Relaxed structures: Imm2 Cu2GeTe3(010) on Fd-3m MgSc2S4(110)

3 cells of Cu2GeTe3(010) on 1 of MgSc2S4(110), with [10-1] along [1-10]; the film is strained by +4.3% and +1.4% in the plane and −2.2% along its normal. The learned potential PET-MAD placed the film on the substrate, for up to three pairs of terminations. DFT then relaxed up to 6 Å on each side of the interface, with the rest of the substrate held and the rest of the film rigid, and the same atoms of each slab alone.

The interface (12 Cu, 6 Ge, 10 Mg, 40 S, 20 Sc and 18 Te atoms), relaxed in r2SCAN+rVV10:
106
Lattice="7.5195 0 0 0 10.6342 0 0 0 44.8" pbc="T T F"
S 3.776 6.367 7.174
S 3.757 1.553 7.511
Sc 3.76 4.106 7.694
Mg 3.76 7.926 9.005
S 1.918 3.827 9.307
S 5.599 3.829 9.312
S 1.801 9.395 9.25
S 5.714 9.401 9.255
Sc 2.06 1.17 9.353
Sc 5.458 1.175 9.352
Mg -0.001 5.178 9.578
S 0.001 1.29 10.904
Sc 0 9.346 11.017
S 3.757 1.477 11.125
Sc 3.76 4.069 11.204
S 3.759 6.582 11.226
S 7.518 6.778 11.264
Mg 3.76 0 13.014
Mg 0 2.659 13.014
S 1.991 4.066 13.014
S 5.529 4.066 13.014
Sc 1.88 6.646 13.014
Sc 5.64 6.646 13.014
S 1.769 9.226 13.014
S 5.751 9.226 13.014
S 3.76 6.568 14.784
S 0 6.725 14.784
Sc 3.76 3.988 14.894
Sc 0 9.305 14.894
S 0 1.251 15.005
S 3.76 1.408 15.005
Sc 1.88 1.329 16.774
Sc 5.64 1.329 16.774
S 1.991 3.909 16.774
S 5.529 3.909 16.774
Mg 0 5.317 16.774
Mg 3.76 7.976 16.774
S 1.769 9.383 16.774
S 5.751 9.383 16.774
S 0 1.251 18.543
S 3.76 1.408 18.543
Sc 3.76 3.988 18.654
Sc 0 9.305 18.654
S 3.76 6.568 18.765
S 0 6.725 18.765
S 5.572 4.076 20.442
Mg 3.786 10.515 20.443
S 1.962 4.055 20.466
Sc 1.876 6.657 20.533
Sc 5.655 6.677 20.541
S 1.753 9.207 20.544
Mg 7.513 2.595 20.588
S 5.823 9.223 20.622
Sc 3.778 3.976 22.214
S 3.772 6.551 22.262
S 3.809 1.363 22.398
S 0.009 6.695 22.368
S 7.468 1.197 22.618
Sc 0.118 9.249 22.587
S 5.673 3.673 23.944
S 1.957 3.969 24.045
Sc 2.009 1.279 24.065
Sc 5.501 1.214 24.312
Mg 3.97 8.029 24.26
S 1.956 9.441 24.282
Mg 7.295 5.437 24.488
S 5.984 9.424 24.582
Sc 3.884 4.12 25.607
S 5.119 6.273 25.646
S 3.543 1.648 26.01
Cu 6.292 9.739 26.897
Te 6.961 1.565 27.138
Te 1.412 5.2 27.157
Cu 1.822 2.57 27.286
Cu 3.764 6.263 27.494
Te 3.967 8.783 27.474
Te 0.04 8.847 29.071
Ge 5.49 2.43 29.255
Ge 0.241 6.115 29.34
Te 5.185 5.161 29.358
Te 2.834 1.763 29.502
Ge 2.7 9.677 29.465
Cu 6.487 9.638 31.294
Cu 3.92 6.172 31.407
Te 6.615 1.599 31.461
Cu 1.412 2.673 31.46
Te 1.526 5.233 31.454
Te 4.042 8.748 31.505
Te 2.813 1.621 33.321
Te 5.32 5.166 33.321
Te 0.307 8.711 33.321
Cu 5.202 2.59 33.449
Cu 0.189 6.135 33.449
Cu 2.695 9.68 33.449
Te 6.528 1.656 35.468
Ge 1.602 2.482 35.474
Te 1.515 5.2 35.468
Ge 4.109 6.026 35.474
Te 4.021 8.745 35.468
Ge 6.615 9.571 35.474
Cu 4.85 2.841 36.906
Cu 7.357 6.386 36.906
Cu 2.344 9.931 36.906
Te 2.73 1.682 37.637
Te 5.237 5.227 37.637
Te 0.224 8.771 37.637

The strained slab of Imm2 Cu2GeTe3(010) alone (12 Cu, 6 Ge and 18 Te atoms), relaxed in r2SCAN+rVV10:
36
Lattice="7.5195 0 0 0 10.6342 0 0 0 24" pbc="T T F"
Te 6.499 1.679 6.807
Te 1.486 5.224 6.807
Te 3.992 8.769 6.807
Cu 1.079 2.852 7.492
Cu 3.585 6.397 7.493
Cu 6.092 9.942 7.492
Te 2.736 1.672 8.934
Te 5.242 5.217 8.934
Te 0.229 8.762 8.934
Ge 5.335 2.493 8.951
Ge 0.322 6.037 8.951
Ge 2.828 9.582 8.951
Cu 1.438 2.596 10.969
Cu 3.944 6.141 10.969
Cu 6.451 9.686 10.969
Te 6.564 1.632 11.095
Te 1.551 5.177 11.095
Te 4.058 8.722 11.095
Te 2.804 1.631 12.925
Te 5.311 5.175 12.925
Te 0.298 8.72 12.925
Cu 5.193 2.599 13.053
Cu 0.18 6.144 13.053
Cu 2.686 9.689 13.053
Te 6.519 1.665 15.072
Ge 1.593 2.491 15.077
Te 1.506 5.21 15.072
Ge 4.1 6.035 15.077
Te 4.013 8.754 15.072
Ge 6.606 9.58 15.077
Cu 4.841 2.85 16.51
Cu 7.348 6.395 16.51
Cu 2.335 9.94 16.51
Te 2.721 1.691 17.241
Te 5.228 5.236 17.241
Te 0.215 8.78 17.241
